Relaxed structures: P6/mmm YCu5(0001) on F-43m CdS(111)B

3 cells of YCu5(0001) on 4 of CdS(111)B, with [01-10] along [10-1]; the film is strained by −4.2% and −4.2% in the plane and +3.3% along its normal. The learned potential PET-MAD placed the film on the substrate, for up to three pairs of terminations. DFT then relaxed up to 6 Å on each side of the interface, with the rest of the substrate held and the rest of the film rigid, and the same atoms of each slab alone.

The interface (28 Cd, 45 Cu, 28 S and 9 Y atoms), relaxed in r2SCAN+rVV10:
110
Lattice="8.2902 0 0 4.1451 7.1795 0 0 0 48" pbc="T T F"
S 10.371 6.006 6.697
Cd 10.392 3.829 8.214
Cd 8.521 7.064 8.185
Cd 12.242 7.075 8.159
S 2.086 1.2 8.79
Cd 6.23 3.583 9.177
S 6.229 1.185 9.359
S 4.175 4.809 9.375
S 8.309 4.791 9.355
Cd 2.068 1.193 11.474
Cd 6.221 1.194 11.876
Cd 4.141 4.786 11.885
Cd 8.293 4.792 11.871
S 4.145 2.393 12.619
S 8.29 2.393 12.619
S 6.218 5.983 12.619
S 10.363 5.983 12.619
Cd 4.145 2.393 15.157
Cd 8.29 2.393 15.157
Cd 6.218 5.983 15.157
Cd 10.363 5.983 15.157
S 0 0 16.003
S 4.145 0 16.003
S 2.073 3.59 16.003
S 6.218 3.59 16.003
Cd 0 0 18.542
Cd 4.145 0 18.542
Cd 2.073 3.59 18.542
Cd 6.218 3.59 18.542
S 2.072 1.197 19.388
S 6.218 1.197 19.388
S 4.145 4.786 19.388
S 8.29 4.786 19.388
Cd 2.072 1.197 21.926
Cd 6.218 1.197 21.926
Cd 4.145 4.786 21.926
Cd 8.29 4.786 21.926
S 4.145 2.393 22.772
S 8.29 2.393 22.772
S 6.218 5.983 22.772
S 10.363 5.983 22.772
Cd 4.015 2.317 25.285
Cd 8.405 2.32 25.287
Cd 6.212 6.118 25.287
Cd 10.352 5.976 25.368
S 6.209 3.584 25.65
S 10.355 3.577 26.283
S 8.276 7.178 26.283
S 12.428 7.175 26.274
Cd 6.192 3.573 28.037
Cd 0.592 0.34 28.785
Cd 3.504 0.337 28.791
Cd 2.046 2.864 28.791
S 8.191 4.728 29.241
S 6.214 1.298 29.274
S 4.233 4.73 29.274
Y 10.322 5.958 30.81
Cu 4.733 1.197 31.062
Cu 7.668 1.175 31.071
Cu 3.405 3.497 31.062
Cu 9.018 3.494 31.061
Cu 4.853 6.051 31.072
Cu 7.537 6.06 31.062
Y 6.224 3.592 31.204
Y 2.058 1.186 31.664
Cu 6.203 1.178 33.128
Cu 4.124 4.78 33.128
Cu 8.289 4.784 33.13
Cu 4.186 2.415 33.172
Cu 8.238 2.408 33.173
Cu 10.348 3.649 33.161
Cu 6.206 5.927 33.174
Cu 8.336 7.134 33.161
Cu 12.342 7.124 33.158
Cu 4.82 1.193 35.224
Cu 7.599 1.18 35.224
Cu 3.445 3.575 35.224
Cu 8.971 3.573 35.229
Cu 4.823 5.987 35.224
Cu 7.582 5.979 35.229
Y 6.212 3.584 35.297
Y 10.342 5.969 35.279
Y 2.067 1.191 35.392
Cu 6.208 1.187 37.321
Cu 4.136 2.385 37.321
Cu 8.277 2.386 37.324
Cu 10.353 3.58 37.321
Cu 4.132 4.779 37.324
Cu 8.281 4.778 37.321
Cu 6.208 5.973 37.321
Cu 8.277 7.173 37.324
Cu 12.426 7.171 37.321
Cu 4.832 1.191 39.355
Cu 7.59 1.19 39.355
Cu 3.445 3.584 39.355
Cu 8.977 3.585 39.355
Cu 4.832 5.978 39.355
Cu 7.59 5.977 39.355
Y 2.067 1.191 39.493
Y 6.212 3.584 39.493
Y 10.357 5.977 39.493
Cu 6.206 1.183 41.387
Cu 4.136 2.386 41.383
Cu 8.274 2.387 41.384
Cu 10.351 3.576 41.387
Cu 4.129 4.781 41.384
Cu 8.281 4.779 41.383
Cu 6.206 5.969 41.387
Cu 8.274 7.174 41.384
Cu 12.426 7.172 41.383

The strained slab of P6/mmm YCu5(0001) alone (45 Cu and 9 Y atoms), relaxed in r2SCAN+rVV10:
54
Lattice="8.2902 0 0 4.1451 7.1795 0 0 0 24" pbc="T T F"
Cu 4.813 1.199 6.846
Cu 7.593 1.17 6.846
Cu 3.448 3.564 6.846
Cu 8.959 3.591 6.846
Cu 4.813 5.985 6.846
Cu 7.592 5.957 6.846
Y 2.058 1.184 7.021
Y 6.203 3.578 7.021
Y 10.348 5.971 7.021
Cu 6.203 1.184 8.919
Cu 4.131 2.381 8.926
Cu 8.276 2.381 8.919
Cu 10.348 3.578 8.919
Cu 4.131 4.774 8.919
Cu 8.276 4.774 8.926
Cu 6.203 5.971 8.919
Cu 8.276 7.167 8.919
Cu 12.421 7.167 8.926
Y 2.058 1.184 11.015
Cu 4.822 1.183 10.984
Cu 7.585 1.185 10.984
Cu 3.44 3.578 10.984
Y 6.204 3.577 11.015
Cu 8.967 3.577 10.984
Cu 4.822 5.97 10.984
Cu 7.585 5.971 10.984
Y 10.349 5.971 11.015
Cu 6.204 1.182 13.05
Cu 4.132 2.38 13.05
Cu 10.35 3.575 13.05
Cu 8.277 4.774 13.05
Cu 6.204 5.969 13.05
Cu 12.422 7.167 13.05
Cu 8.274 2.382 13.052
Cu 4.129 4.775 13.052
Cu 8.274 7.168 13.052
Cu 4.829 1.187 15.084
Cu 7.587 1.186 15.084
Cu 3.442 3.579 15.084
Cu 8.974 3.58 15.084
Cu 4.829 5.973 15.084
Cu 7.587 5.972 15.084
Y 2.064 1.187 15.222
Y 6.209 3.58 15.222
Y 10.354 5.973 15.222
Cu 6.203 1.178 17.116
Cu 4.132 2.381 17.112
Cu 8.271 2.383 17.113
Cu 10.348 3.572 17.116
Cu 4.126 4.776 17.113
Cu 8.277 4.775 17.112
Cu 6.203 5.965 17.116
Cu 8.271 7.169 17.113
Cu 12.422 7.168 17.112

The interface (28 Cd, 45 Cu, 28 S and 9 Y atoms), relaxed in r2SCAN+rVV10:
110
Lattice="8.2902 0 0 4.1451 7.1795 0 0 0 48" pbc="T T F"
S 10.371 6.006 6.834
Cd 8.521 7.064 8.322
Cd 12.242 7.075 8.296
Cd 10.392 3.829 8.351
S 2.086 1.2 8.927
Cd 6.23 3.583 9.314
S 6.229 1.185 9.496
S 4.175 4.809 9.512
S 8.309 4.791 9.492
Cd 2.068 1.193 11.611
Cd 6.221 1.194 12.012
Cd 4.141 4.786 12.022
Cd 8.293 4.792 12.008
S 4.145 2.393 12.756
S 8.29 2.393 12.756
S 6.218 5.983 12.756
S 10.363 5.983 12.756
Cd 4.145 2.393 15.294
Cd 8.29 2.393 15.294
Cd 6.218 5.983 15.294
Cd 10.363 5.983 15.294
S 0 0 16.14
S 4.145 0 16.14
S 2.073 3.59 16.14
S 6.218 3.59 16.14
Cd 0 0 18.678
Cd 4.145 0 18.678
Cd 2.073 3.59 18.678
Cd 6.218 3.59 18.678
S 2.072 1.197 19.525
S 6.218 1.197 19.525
S 4.145 4.786 19.525
S 8.29 4.786 19.525
Cd 2.072 1.197 22.063
Cd 6.218 1.197 22.063
Cd 4.145 4.786 22.063
Cd 8.29 4.786 22.063
S 4.145 2.393 22.909
S 8.29 2.393 22.909
S 6.218 5.983 22.909
S 10.363 5.983 22.909
Cd 4.067 2.295 25.398
Cd 8.278 2.415 25.436
Cd 6.329 5.944 25.412
Cd 10.323 6.121 25.506
S 0.11 0 26.16
S 6.148 3.537 26.236
S 10.347 3.658 26.199
S 4.088 0 26.481
Cd 0.837 0.207 28.548
Cd 2.488 2.963 28.539
Cd 5.661 2.917 28.587
S 6.445 0.421 29.013
Cd 3.739 0.238 29.241
S 8.18 3.282 29.896
S 4.105 5.084 30.009
Cu 1.822 1.645 30.779
Cu 3.917 2.805 30.805
Cu 8.055 5.3 30.94
Cu 5.989 6.459 30.901
Cu 10.089 6.454 30.927
Cu 8.025 0.454 30.965
Cu 5.962 1.644 30.966
Cu 6.005 4.053 30.995
Cu 10.16 4.073 30.977
Y 3.905 0.453 32.834
Y 8.078 2.865 32.786
Y 3.931 5.234 32.854
Cu 1.149 0.473 32.979
Cu 6.684 0.463 33.042
Cu 2.547 2.825 32.973
Cu 5.309 2.807 33.004
Cu 6.674 5.268 33.038
Cu 9.48 5.28 33.021
Cu 1.846 1.657 35.037
Cu 3.921 2.838 35.035
Cu 5.997 4.041 35.047
Cu 10.139 4.04 35.038
Cu 8.073 5.241 35.048
Cu 8.073 0.463 35.057
Cu 5.994 1.652 35.068
Cu 5.996 6.45 35.053
Cu 10.152 6.436 35.078
Cu 1.159 0.456 37.117
Cu 6.686 0.457 37.117
Cu 5.304 2.849 37.117
Cu 2.54 2.851 37.117
Cu 6.686 5.244 37.117
Cu 9.449 5.242 37.117
Y 3.924 0.455 37.153
Y 8.069 2.848 37.153
Y 3.924 5.242 37.153
Cu 8.069 0.456 39.182
Cu 1.851 1.653 39.181
Cu 5.996 1.653 39.182
Cu 3.924 2.849 39.182
Cu 5.996 4.046 39.181
Cu 10.141 4.046 39.182
Cu 8.069 5.242 39.182
Cu 5.996 6.439 39.182
Cu 10.141 6.439 39.181
Cu 1.157 0.454 41.238
Y 3.921 0.456 41.239
Cu 6.685 0.456 41.237
Cu 2.54 2.849 41.237
Cu 5.302 2.847 41.238
Y 8.066 2.849 41.239
Y 3.921 5.242 41.239
Cu 6.685 5.242 41.237
Cu 9.447 5.241 41.238

The strained slab of P6/mmm YCu5(0001) alone (45 Cu and 9 Y atoms), relaxed in r2SCAN+rVV10:
54
Lattice="8.2902 0 0 4.1451 7.1795 0 0 0 24" pbc="T T F"
Cu 8.074 0.465 6.858
Cu 1.855 1.662 6.858
Cu 6.002 1.662 6.869
Cu 3.929 2.858 6.858
Cu 6.001 4.055 6.858
Cu 10.147 4.056 6.869
Cu 8.074 5.251 6.858
Cu 6.002 6.449 6.869
Cu 10.146 6.449 6.858
Y 3.929 0.465 8.774
Y 8.074 2.859 8.774
Y 3.929 5.252 8.774
Cu 1.168 0.462 8.893
Cu 6.69 0.469 8.893
Cu 2.545 2.862 8.893
Cu 5.313 2.855 8.893
Cu 9.458 5.248 8.893
Cu 6.69 5.255 8.893
Cu 8.075 0.466 10.934
Cu 1.857 1.662 10.934
Cu 6.002 1.663 10.933
Cu 3.929 2.859 10.934
Cu 6.002 4.056 10.934
Cu 10.147 4.056 10.933
Cu 8.075 5.252 10.934
Cu 6.002 6.449 10.933
Cu 10.147 6.449 10.934
Cu 1.167 0.465 12.988
Y 3.932 0.464 13.024
Cu 6.693 0.466 12.988
Cu 2.548 2.86 12.988
Cu 5.312 2.858 12.988
Y 8.077 2.857 13.024
Y 3.932 5.25 13.024
Cu 6.693 5.253 12.988
Cu 9.457 5.251 12.988
Cu 8.076 0.465 15.053
Cu 1.858 1.662 15.052
Cu 6.004 1.662 15.053
Cu 3.931 2.858 15.053
Cu 6.003 4.055 15.052
Cu 10.149 4.055 15.053
Cu 8.076 5.251 15.053
Cu 6.004 6.448 15.053
Cu 10.149 6.448 15.052
Cu 1.165 0.463 17.109
Y 3.928 0.465 17.11
Cu 6.693 0.465 17.108
Cu 2.548 2.858 17.108
Cu 5.31 2.856 17.109
Y 8.073 2.858 17.11
Cu 9.455 5.249 17.109
Y 3.928 5.251 17.11
Cu 6.693 5.251 17.108

The interface (28 Cd, 45 Cu, 28 S and 9 Y atoms), relaxed in r2SCAN+rVV10:
110
Lattice="8.2902 0 0 4.1451 7.1795 0 0 0 48" pbc="T T F"
Cd 8.303 2.574 7.369
Cd 6.391 5.914 7.368
Cd 10.241 5.922 7.371
S 0.025 0.014 7.499
S 4.167 0.237 7.466
S 2.272 3.5 7.459
S 6.047 3.499 7.455
Cd 4.156 0.038 9.995
Cd 2.108 3.583 9.988
Cd 6.196 3.582 9.985
Cd 0.013 0.009 10.07
S 8.297 4.792 10.843
S 2.083 1.206 10.885
S 6.23 1.205 10.884
S 4.154 4.795 10.884
Cd 2.072 1.197 13.403
Cd 6.218 1.197 13.403
Cd 4.145 4.786 13.403
Cd 8.29 4.786 13.403
S 4.145 2.393 14.249
S 8.29 2.393 14.249
S 6.218 5.983 14.249
S 10.363 5.983 14.249
Cd 4.145 2.393 16.788
Cd 8.29 2.393 16.788
Cd 6.218 5.983 16.788
Cd 10.363 5.983 16.788
S 0 0 17.634
S 4.145 0 17.634
S 2.073 3.59 17.634
S 6.218 3.59 17.634
Cd 0 0 20.172
Cd 4.145 0 20.172
Cd 2.073 3.59 20.172
Cd 6.218 3.59 20.172
S 2.072 1.197 21.018
S 6.218 1.197 21.018
S 4.145 4.786 21.018
S 8.29 4.786 21.018
Cd 2.072 1.197 23.557
Cd 6.218 1.197 23.557
Cd 4.145 4.786 23.557
Cd 8.29 4.786 23.557
S 4.112 2.376 24.352
S 8.321 2.375 24.358
S 6.216 6.021 24.354
S 10.361 5.984 24.484
Cd 4.005 2.334 26.895
Cd 8.419 2.333 26.902
S 6.212 3.606 26.877
Cd 6.212 6.16 26.894
Cd 10.358 6.003 27.037
S 4.132 0.024 27.968
S 8.29 0.022 27.983
S 10.357 3.602 27.97
Cd 6.204 3.668 29.294
Cu 4.127 0.08 30.256
Cu 8.279 0.081 30.274
Cu 10.348 3.657 30.257
Cu 6.205 1.264 30.472
Cu 4.133 2.474 30.484
Cu 8.277 2.468 30.474
Cu 4.123 4.872 30.474
Cu 8.28 4.868 30.486
Cu 6.2 6.064 30.474
Cu 4.79 1.234 32.448
Y 2.053 1.275 32.431
Y 6.204 3.672 32.404
Cu 9.021 3.675 32.45
Y 10.353 6.066 32.432
Cu 7.614 1.228 32.454
Cu 3.386 3.668 32.45
Cu 4.793 6.114 32.457
Cu 7.614 6.11 32.451
Cu 4.13 0.085 34.533
Cu 8.274 0.085 34.539
Cu 6.202 1.284 34.497
Cu 4.128 2.477 34.5
Cu 8.273 2.479 34.498
Cu 10.348 3.675 34.533
Cu 4.131 4.87 34.5
Cu 8.278 4.873 34.5
Cu 6.202 6.067 34.501
Y 2.059 1.28 36.613
Cu 4.821 1.282 36.578
Cu 7.584 1.281 36.577
Cu 3.439 3.674 36.577
Y 6.204 3.673 36.613
Cu 8.966 3.675 36.578
Cu 4.821 6.069 36.578
Cu 7.584 6.067 36.577
Y 10.349 6.066 36.613
Cu 4.131 0.084 38.641
Cu 8.276 0.084 38.642
Cu 6.204 1.281 38.642
Cu 4.131 2.477 38.642
Cu 8.276 2.477 38.641
Cu 10.349 3.674 38.642
Cu 4.131 4.871 38.641
Cu 8.276 4.871 38.642
Cu 6.204 6.067 38.642
Y 2.055 1.281 40.699
Cu 4.82 1.281 40.697
Cu 7.582 1.279 40.699
Cu 3.437 3.672 40.699
Y 6.2 3.674 40.699
Cu 8.965 3.674 40.697
Cu 4.82 6.067 40.697
Cu 7.582 6.065 40.699
Y 10.346 6.067 40.699
